Relaxed structures from a DFT study of these cases:
- the etch step (*Ge)2SiH2 + H(g) → (*Ge)SiH3 + *Ge• (H• breaking the Si-Ge back bond, from the Si side; once the site has reacted with 1 H2) on Si0.5Ge0.5(100)-(2×1), with one H on each dimer atom
- the etch step H(g) → H (on the site's own Si), with the surface's Ge-Si (the named bond) parted (the first reaction of H• near the Si-Ge back bond of (*Ge)2SiH2; once the site has reacted with 1 H2) on Si0.5Ge0.5(100)-(2×1), with one H on each dimer atom

They can include metastable forms and reference structures, such as a clean host or a free molecule. Learned potentials proposed many of the starting structures, and made any amorphous part.

A slab (Ge28H26Si28), relaxed in r2SCAN+rVV10 with the first 32 atoms held:
82
Lattice="11.0667 0 0 0 11.0667 0 0 0 25" pbc="T T F"
H 3.598 0.842 6.015
H 9.121 0.841 6.005
H 4.704 1.916 6.021
H 10.257 1.954 6.036
H 0.807 3.582 6.037
H 6.372 3.599 6.016
H 1.93 4.685 6.029
H 7.483 4.721 6.046
H 9.133 6.326 6.044
H 3.584 6.371 6
H 4.724 7.489 6.036
H 10.237 7.505 6.044
H 0.831 9.102 6.049
H 6.342 9.119 6.042
H 1.928 10.234 6.016
H 7.467 10.225 6.018
Ge 2.767 0 6.959
Ge 8.3 0 6.959
Si 0 2.767 6.959
Ge 5.533 2.767 6.959
Ge 2.767 5.533 6.959
Si 8.3 5.533 6.959
Si 0 8.3 6.959
Si 5.533 8.3 6.959
Si 1.383 1.383 8.343
Ge 6.917 1.383 8.343
Si 4.15 4.15 8.343
Ge 9.683 4.15 8.343
Si 1.383 6.917 8.343
Si 6.917 6.917 8.343
Ge 4.15 9.683 8.343
Ge 9.683 9.683 8.343
Si 2.725 2.807 9.673
Si 0.054 5.51 9.703
Ge 5.552 5.527 9.722
Ge 2.734 8.286 9.742
Si 8.255 8.306 9.689
Si 5.549 11.047 9.713
Ge 0.005 0.026 9.76
Ge 8.325 2.761 9.786
Ge 4.116 1.382 10.982
Ge 9.663 6.898 10.981
Si 1.371 4.125 11.135
Si 6.959 4.189 11.105
Si 1.367 9.674 11.1
Si 9.716 1.4 11.183
Ge 4.163 6.921 11.176
Ge 6.903 9.67 11.171
Ge 5.537 2.778 12.361
Si 8.323 5.585 12.421
Ge 11.004 8.283 12.428
Si 2.763 11.051 12.354
Si 0.028 2.737 12.546
Ge 8.349 0.027 12.599
Ge 2.755 5.507 12.582
Si 5.507 8.296 12.609
Si 1.455 1.286 13.812
Si 4.077 9.771 13.832
Ge 6.83 1.439 13.923
Ge 4.226 4.083 13.935
Ge 9.662 4.197 13.855
Si 6.951 6.871 13.852
Ge 1.317 6.96 13.933
Si 9.749 9.657 13.914
Si 4.992 0.458 15.097
Ge 3.259 2.181 15.128
Si 6.063 5.078 15.112
Ge 2.263 8.875 15.125
Si 0.507 10.597 15.072
Ge 7.778 3.321 15.157
Ge 8.215 8.377 15.221
Si 0.081 5.423 15.26
H 1.057 4.442 15.819
H 7.202 9.368 15.818
H 10.443 6.054 16.406
H 8.88 7.669 16.402
H 5.332 0.059 16.494
H 5.717 5.475 16.509
H 0.173 11.012 16.466
H 2.839 2.515 16.568
H 8.174 2.978 16.602
H 2.664 8.547 16.572

A slab (Ge28H27Si28, net moment 1 μB), relaxed in r2SCAN+rVV10 with the first 32 atoms held:
83
Lattice="11.0667 0 0 0 11.0667 0 0 0 25" pbc="T T F"
H 3.598 0.842 6.015
H 9.121 0.841 6.005
H 4.704 1.916 6.021
H 10.257 1.954 6.036
H 0.807 3.582 6.037
H 6.372 3.599 6.016
H 1.93 4.685 6.029
H 7.483 4.721 6.046
H 9.133 6.326 6.044
H 3.584 6.371 6
H 4.724 7.489 6.036
H 10.237 7.505 6.044
H 0.831 9.102 6.049
H 6.342 9.119 6.042
H 1.928 10.234 6.016
H 7.467 10.225 6.018
Ge 2.767 0 6.959
Ge 8.3 0 6.959
Si 0 2.767 6.959
Ge 5.533 2.767 6.959
Ge 2.767 5.533 6.959
Si 8.3 5.533 6.959
Si 0 8.3 6.959
Si 5.533 8.3 6.959
Si 1.383 1.383 8.343
Ge 6.917 1.383 8.343
Si 4.15 4.15 8.343
Ge 9.683 4.15 8.343
Si 1.383 6.917 8.343
Si 6.917 6.917 8.343
Ge 4.15 9.683 8.343
Ge 9.683 9.683 8.343
Si 2.715 2.807 9.684
Si 0.053 5.503 9.711
Ge 5.551 5.526 9.721
Ge 2.735 8.284 9.742
Si 8.253 8.311 9.687
Si 5.552 11.046 9.712
Ge 0.013 0.024 9.756
Ge 8.326 2.763 9.782
Ge 4.128 1.389 10.98
Ge 9.672 6.914 10.976
Si 6.961 4.193 11.103
Si 1.378 9.677 11.105
Si 9.706 1.385 11.162
Si 1.342 4.104 11.157
Ge 4.151 6.906 11.176
Ge 6.896 9.663 11.172
Ge 5.547 2.782 12.366
Si 8.3 5.627 12.403
Ge 11.016 8.286 12.434
Si 2.798 11.042 12.351
Ge 8.353 0.019 12.588
Ge 2.741 5.483 12.581
Si 5.497 8.293 12.602
Si 10.975 2.623 12.728
Si 1.532 1.255 13.849
H 10.103 1.833 13.818
Si 4.104 9.774 13.837
Ge 6.867 1.465 13.924
Ge 4.231 4.085 13.935
Ge 9.625 4.313 13.894
Si 6.941 6.894 13.851
Ge 1.341 6.966 13.932
Si 9.774 9.672 13.918
Si 5.047 0.456 15.1
Si 6.041 5.11 15.118
Ge 2.301 8.861 15.134
Si 0.551 10.577 15.093
Ge 3.316 2.176 15.154
Ge 7.763 3.374 15.177
Ge 8.235 8.384 15.214
Si 0.109 5.458 15.289
H 1.059 4.425 15.795
H 7.236 9.369 15.843
H 8.904 7.644 16.374
H 5.391 0.043 16.491
H 5.67 5.526 16.503
H 10.525 6.087 16.468
H 0.207 10.983 16.488
H 2.89 2.509 16.592
H 8.146 3.018 16.624
H 2.715 8.5 16.57

A slab (Ge28H27Si28, net moment 1 μB), relaxed in r2SCAN+rVV10 with the first 32 atoms held:
83
Lattice="11.0667 0 0 0 11.0667 0 0 0 25" pbc="T T F"
H 3.598 0.842 6.015
H 9.121 0.841 6.005
H 4.704 1.916 6.021
H 10.257 1.954 6.036
H 0.807 3.582 6.037
H 6.372 3.599 6.016
H 1.93 4.685 6.029
H 7.483 4.721 6.046
H 9.133 6.326 6.044
H 3.584 6.371 6
H 4.724 7.489 6.036
H 10.237 7.505 6.044
H 0.831 9.102 6.049
H 6.342 9.119 6.042
H 1.928 10.234 6.016
H 7.467 10.225 6.018
Ge 2.767 0 6.959
Ge 8.3 0 6.959
Si 0 2.767 6.959
Ge 5.533 2.767 6.959
Ge 2.767 5.533 6.959
Si 8.3 5.533 6.959
Si 0 8.3 6.959
Si 5.533 8.3 6.959
Si 1.383 1.383 8.343
Ge 6.917 1.383 8.343
Si 4.15 4.15 8.343
Ge 9.683 4.15 8.343
Si 1.383 6.917 8.343
Si 6.917 6.917 8.343
Ge 4.15 9.683 8.343
Ge 9.683 9.683 8.343
Si 2.727 2.81 9.671
Si 0.055 5.51 9.703
Ge 5.54 5.532 9.715
Ge 2.733 8.286 9.746
Si 8.257 8.311 9.686
Si 5.551 11.048 9.712
Ge 0.01 0.014 9.772
Ge 8.329 2.757 9.786
Ge 4.114 1.382 10.978
Ge 9.659 6.898 10.974
Si 1.383 4.135 11.134
Si 6.94 4.181 11.08
Si 1.363 9.648 11.129
Si 9.724 1.405 11.191
Ge 4.163 6.927 11.182
Ge 6.91 9.676 11.169
Ge 5.54 2.774 12.359
Si 8.29 5.591 12.382
Si 2.763 11.055 12.353
Si 0.049 2.75 12.548
Ge 10.987 8.244 12.471
Ge 8.359 0.028 12.604
Ge 2.762 5.51 12.595
Si 5.513 8.307 12.607
Si 1.466 1.295 13.818
Ge 9.631 4.211 13.78
Si 6.952 6.878 13.842
Si 4.098 9.795 13.82
Ge 6.851 1.455 13.923
Ge 4.239 4.081 13.937
Si 9.749 9.659 13.932
Ge 1.326 6.928 13.989
Si 5.016 0.468 15.1
Ge 3.276 2.18 15.136
Si 6.07 5.091 15.112
Ge 2.287 8.896 15.098
Si 0.52 10.603 15.071
Ge 7.802 3.358 15.155
Ge 8.271 8.314 15.233
H 0.899 4.096 15.562
Si 0.748 5.545 15.862
H 7.297 9.237 15.982
H 9.027 7.51 16.292
H 5.356 0.053 16.492
H 5.717 5.495 16.505
H 10.506 5.797 16.513
H 2.687 8.577 16.548
H 0.193 11.013 16.469
H 2.861 2.516 16.576
H 8.205 2.993 16.593
H 1.821 5.885 16.844

A slab (Ge28H27Si28, net moment 1 μB), relaxed in r2SCAN+rVV10 with the first 32 atoms held:
83
Lattice="11.0667 0 0 0 11.0667 0 0 0 25" pbc="T T F"
H 3.598 0.842 6.015
H 9.121 0.841 6.005
H 4.704 1.916 6.021
H 10.257 1.954 6.036
H 0.807 3.582 6.037
H 6.372 3.599 6.016
H 1.93 4.685 6.029
H 7.483 4.721 6.046
H 9.133 6.326 6.044
H 3.584 6.371 6
H 4.724 7.489 6.036
H 10.237 7.505 6.044
H 0.831 9.102 6.049
H 6.342 9.119 6.042
H 1.928 10.234 6.016
H 7.467 10.225 6.018
Ge 2.767 0 6.959
Ge 8.3 0 6.959
Si 0 2.767 6.959
Ge 5.533 2.767 6.959
Ge 2.767 5.533 6.959
Si 8.3 5.533 6.959
Si 0 8.3 6.959
Si 5.533 8.3 6.959
Si 1.383 1.383 8.343
Ge 6.917 1.383 8.343
Si 4.15 4.15 8.343
Ge 9.683 4.15 8.343
Si 1.383 6.917 8.343
Si 6.917 6.917 8.343
Ge 4.15 9.683 8.343
Ge 9.683 9.683 8.343
Si 2.726 2.81 9.671
Si 0.055 5.51 9.703
Ge 5.541 5.532 9.713
Ge 2.733 8.286 9.746
Si 8.257 8.311 9.686
Si 5.551 11.048 9.712
Ge 0.01 0.014 9.773
Ge 8.33 2.757 9.786
Ge 4.114 1.382 10.978
Ge 9.659 6.897 10.975
Si 1.383 4.135 11.135
Si 6.939 4.181 11.079
Si 1.362 9.647 11.13
Si 9.725 1.406 11.192
Ge 4.165 6.927 11.18
Ge 6.911 9.677 11.169
Ge 5.54 2.774 12.359
Si 8.288 5.59 12.381
Si 2.762 11.056 12.352
Si 0.046 2.753 12.549
Ge 10.987 8.242 12.473
Ge 8.36 0.029 12.605
Ge 2.764 5.511 12.592
Si 5.513 8.308 12.606
Si 1.465 1.296 13.817
Ge 9.629 4.213 13.783
Si 6.952 6.878 13.841
Si 4.098 9.796 13.819
Ge 6.851 1.456 13.923
Ge 4.239 4.082 13.935
Si 9.749 9.658 13.933
Ge 1.332 6.928 13.989
Si 5.016 0.468 15.099
Ge 3.276 2.181 15.134
Si 6.068 5.091 15.111
Ge 2.289 8.897 15.098
Si 0.521 10.603 15.07
Ge 7.8 3.358 15.156
Ge 8.273 8.309 15.233
H 0.872 4.089 15.556
Si 0.786 5.54 15.865
H 7.302 9.228 15.991
H 9.033 7.499 16.285
H 5.357 0.052 16.49
H 5.712 5.497 16.503
H 2.689 8.577 16.548
H 0.194 11.013 16.468
H 2.861 2.518 16.574
H 8.203 2.991 16.593
H 10.578 5.837 16.563
H 1.908 5.837 16.806

A slab (Ge28H27Si28, net moment 1 μB), relaxed in r2SCAN+rVV10 with the first 32 atoms held:
83
Lattice="11.0667 0 0 0 11.0667 0 0 0 25" pbc="T T F"
H 3.598 0.842 6.015
H 9.121 0.841 6.006
H 4.704 1.916 6.021
H 10.257 1.954 6.036
H 0.807 3.582 6.037
H 6.372 3.599 6.017
H 1.93 4.685 6.029
H 7.483 4.721 6.046
H 9.133 6.326 6.044
H 3.584 6.371 6
H 4.724 7.488 6.036
H 10.237 7.505 6.044
H 0.831 9.102 6.049
H 6.342 9.119 6.042
H 1.928 10.234 6.017
H 7.467 10.225 6.018
Ge 2.767 0 6.959
Ge 8.3 0 6.959
Si 0 2.767 6.959
Ge 5.533 2.767 6.959
Ge 2.767 5.533 6.959
Si 8.3 5.533 6.959
Si 0 8.3 6.959
Si 5.533 8.3 6.959
Si 1.383 1.383 8.343
Ge 6.917 1.383 8.343
Si 4.15 4.15 8.343
Ge 9.683 4.15 8.343
Si 1.383 6.917 8.343
Si 6.917 6.917 8.343
Ge 4.15 9.683 8.343
Ge 9.683 9.683 8.343
Si 2.726 2.81 9.671
Si 0.055 5.511 9.704
Ge 5.54 5.532 9.714
Ge 2.733 8.286 9.747
Si 8.257 8.311 9.687
Si 5.551 11.047 9.713
Ge 0.009 0.014 9.772
Ge 8.329 2.757 9.786
Ge 4.115 1.383 10.978
Ge 9.66 6.898 10.976
Si 1.383 4.135 11.135
Si 6.94 4.183 11.08
Si 1.362 9.649 11.129
Si 9.725 1.406 11.191
Ge 4.163 6.926 11.182
Ge 6.911 9.676 11.17
Ge 5.542 2.774 12.359
Si 8.291 5.59 12.382
Si 2.763 11.057 12.352
Si 0.046 2.751 12.548
Ge 10.989 8.243 12.472
Ge 8.36 0.029 12.605
Ge 2.762 5.51 12.596
Si 5.514 8.307 12.607
Si 1.465 1.296 13.816
Ge 9.633 4.213 13.782
Si 6.954 6.877 13.842
Si 4.098 9.796 13.818
Ge 6.852 1.456 13.924
Ge 4.24 4.082 13.937
Si 9.751 9.659 13.932
Ge 1.329 6.929 13.991
Si 5.015 0.468 15.098
Ge 3.276 2.181 15.134
Si 6.071 5.09 15.112
Ge 2.289 8.898 15.098
Si 0.522 10.604 15.07
Ge 7.803 3.357 15.153
Ge 8.265 8.321 15.232
H 0.899 4.106 15.575
Si 0.746 5.555 15.868
H 7.284 9.254 15.959
H 9.008 7.529 16.309
H 5.355 0.052 16.49
H 5.717 5.494 16.505
H 10.501 5.813 16.509
H 2.69 8.581 16.548
H 0.195 11.014 16.468
H 2.861 2.517 16.574
H 8.21 2.992 16.59
H 1.812 5.899 16.856

A slab (Ge28H27Si28, net moment 1 μB), relaxed in r2SCAN+rVV10 with the first 32 atoms held:
83
Lattice="11.0667 0 0 0 11.0667 0 0 0 25" pbc="T T F"
H 3.598 0.842 6.015
H 9.121 0.841 6.005
H 4.704 1.916 6.021
H 10.257 1.954 6.036
H 0.807 3.582 6.037
H 6.372 3.599 6.016
H 1.93 4.685 6.029
H 7.483 4.721 6.046
H 9.133 6.326 6.044
H 3.584 6.371 6
H 4.724 7.489 6.036
H 10.237 7.505 6.044
H 0.831 9.102 6.049
H 6.342 9.119 6.042
H 1.928 10.234 6.016
H 7.467 10.225 6.018
Ge 2.767 0 6.959
Ge 8.3 0 6.959
Si 0 2.767 6.959
Ge 5.533 2.767 6.959
Ge 2.767 5.533 6.959
Si 8.3 5.533 6.959
Si 0 8.3 6.959
Si 5.533 8.3 6.959
Si 1.383 1.383 8.343
Ge 6.917 1.383 8.343
Si 4.15 4.15 8.343
Ge 9.683 4.15 8.343
Si 1.383 6.917 8.343
Si 6.917 6.917 8.343
Ge 4.15 9.683 8.343
Ge 9.683 9.683 8.343
Si 2.721 2.806 9.671
Si 0.052 5.509 9.704
Ge 5.565 5.52 9.736
Ge 2.738 8.282 9.742
Si 8.25 8.304 9.686
Si 5.548 11.046 9.712
Ge -0.001 0.037 9.751
Ge 8.326 2.762 9.79
Ge 4.118 1.386 10.977
Ge 9.665 6.905 10.977
Si 1.361 4.116 11.134
Si 6.988 4.196 11.133
Si 1.377 9.695 11.074
Si 9.709 1.396 11.186
Ge 4.157 6.914 11.186
Ge 6.897 9.664 11.169
Ge 5.533 2.783 12.356
Ge 11 8.319 12.389
Si 2.768 11.051 12.353
Si 8.364 5.602 12.464
Ge 8.336 0.022 12.598
Si 0.023 2.726 12.553
Ge 2.732 5.49 12.59
Si 5.506 8.289 12.615
Si 1.455 1.277 13.812
Si 4.065 9.756 13.829
Ge 6.804 1.422 13.909
Ge 4.216 4.076 13.936
Ge 9.695 4.184 13.908
Si 6.954 6.873 13.866
Ge 1.282 6.982 13.88
Si 9.744 9.659 13.904
Si 4.982 0.439 15.098
Ge 3.258 2.167 15.133
Ge 7.749 3.301 15.131
Si 6.054 5.07 15.107
Ge 2.233 8.864 15.12
Si 0.496 10.597 15.071
Ge 8.295 8.307 15.233
H 1.479 4.647 15.519
Si 0.019 4.701 15.796
H 7.356 9.237 16.018
H 9.08 7.491 16.263
H 5.339 0.039 16.49
H 5.713 5.459 16.507
H 0.155 11.018 16.462
H 2.836 2.499 16.572
H 8.132 2.958 16.581
H 10.746 5.929 16.555
H 2.65 8.532 16.562
H 10.799 3.528 16.677

A slab (Ge28H27Si28, net moment 1 μB), relaxed in r2SCAN+rVV10 with the first 32 atoms held:
83
Lattice="11.0667 0 0 0 11.0667 0 0 0 25" pbc="T T F"
H 3.598 0.842 6.015
H 9.121 0.841 6.005
H 4.704 1.916 6.021
H 10.257 1.954 6.036
H 0.807 3.582 6.037
H 6.372 3.599 6.016
H 1.93 4.685 6.029
H 7.483 4.721 6.046
H 9.133 6.326 6.044
H 3.584 6.371 6
H 4.724 7.489 6.036
H 10.237 7.505 6.044
H 0.831 9.102 6.049
H 6.342 9.119 6.042
H 1.928 10.234 6.016
H 7.467 10.225 6.018
Ge 2.767 0 6.959
Ge 8.3 0 6.959
Si 0 2.767 6.959
Ge 5.533 2.767 6.959
Ge 2.767 5.533 6.959
Si 8.3 5.533 6.959
Si 0 8.3 6.959
Si 5.533 8.3 6.959
Si 1.383 1.383 8.343
Ge 6.917 1.383 8.343
Si 4.15 4.15 8.343
Ge 9.683 4.15 8.343
Si 1.383 6.917 8.343
Si 6.917 6.917 8.343
Ge 4.15 9.683 8.343
Ge 9.683 9.683 8.343
Si 2.72 2.807 9.671
Si 0.052 5.509 9.704
Ge 5.564 5.521 9.736
Ge 2.738 8.281 9.742
Si 8.251 8.303 9.687
Si 5.548 11.045 9.712
Ge 0 0.036 9.751
Ge 8.326 2.762 9.79
Ge 4.117 1.386 10.976
Ge 9.666 6.905 10.979
Si 1.361 4.117 11.135
Si 6.988 4.196 11.133
Si 1.377 9.694 11.074
Si 9.709 1.395 11.185
Ge 4.155 6.913 11.187
Ge 6.897 9.663 11.169
Ge 5.532 2.783 12.354
Ge 11.002 8.318 12.391
Si 2.768 11.051 12.351
Si 8.365 5.6 12.465
Ge 8.337 0.021 12.597
Si 0.021 2.725 12.552
Ge 2.728 5.493 12.592
Si 5.506 8.288 12.615
Si 1.455 1.277 13.81
Si 4.065 9.756 13.828
Ge 6.803 1.421 13.907
Ge 4.214 4.076 13.934
Ge 9.692 4.178 13.909
Si 6.954 6.873 13.866
Ge 1.278 6.982 13.889
Si 9.745 9.659 13.904
Si 4.981 0.438 15.096
Ge 3.258 2.167 15.13
Ge 7.745 3.298 15.13
Si 6.052 5.069 15.105
Ge 2.235 8.865 15.12
Si 0.497 10.597 15.072
Ge 8.292 8.31 15.232
H 1.469 4.648 15.533
Si 0.008 4.681 15.804
H 7.349 9.243 16.007
H 9.074 7.499 16.269
H 5.339 0.04 16.488
H 5.712 5.457 16.506
H 0.155 11.022 16.461
H 2.836 2.497 16.57
H 8.126 2.955 16.58
H 10.713 5.894 16.578
H 2.654 8.534 16.561
H 10.799 3.492 16.668
